Relaxed crystal structures

HfPtSi (P-62m), relaxed in r2SCAN:
{"group": "P-62m", "cell": {"a": 6.548, "c": 3.901}, "sites": [["Hf", "3g", 0.5851, 0, 0.5], ["Pt", "3f", 0.2599, 0, 0], ["Si", "2c", "1/3", "2/3", 0], ["Si", "1b", 0, 0, 0.5]]}

HfPtSi (P21/m), relaxed in r2SCAN:
{"group": "P2_1/m", "cell": {"a": 6.559, "b": 3.915, "c": 11.244, "beta": 90.16}, "sites": [["Hf", "2e", 0.0275, 0.25, 0.1194], ["Hf", "2e", 0.5211, 0.25, 0.2094], ["Hf", "2e", 0.1529, 0.25, 0.4214], ["Pt", "2e", 0.352, 0.75, 0.0429], ["Pt", "2e", 0.8668, 0.75, 0.292], ["Pt", "2e", 0.4885, 0.75, 0.4069], ["Si", "2e", 0.7407, 0.75, 0.0833], ["Si", "2e", 0.2298, 0.75, 0.25], ["Si", "2e", 0.7417, 0.25, 0.4158]]}

HfPtSi (P4/nmm), relaxed in r2SCAN:
{"group": "P4/nmm", "origin": 2, "cell": {"a": 3.868, "c": 6.605}, "sites": [["Hf", "2c", 0.25, 0.25, 0.6582], ["Pt", "2a", 0.75, 0.25, 0], ["Si", "2c", 0.25, 0.25, 0.2548]]}

HfIrSi (Pnma), no spin, relaxed in r2SCAN:
{"group": "Pnma", "cell": {"a": 6.48, "b": 3.938, "c": 7.376}, "sites": [["Hf", "4c", -0.0191, 0.25, 0.1813], ["Si", "4c", 0.2229, 0.25, 0.6193], ["Ir", "4c", 0.3465, 0.25, 0.9345]]}
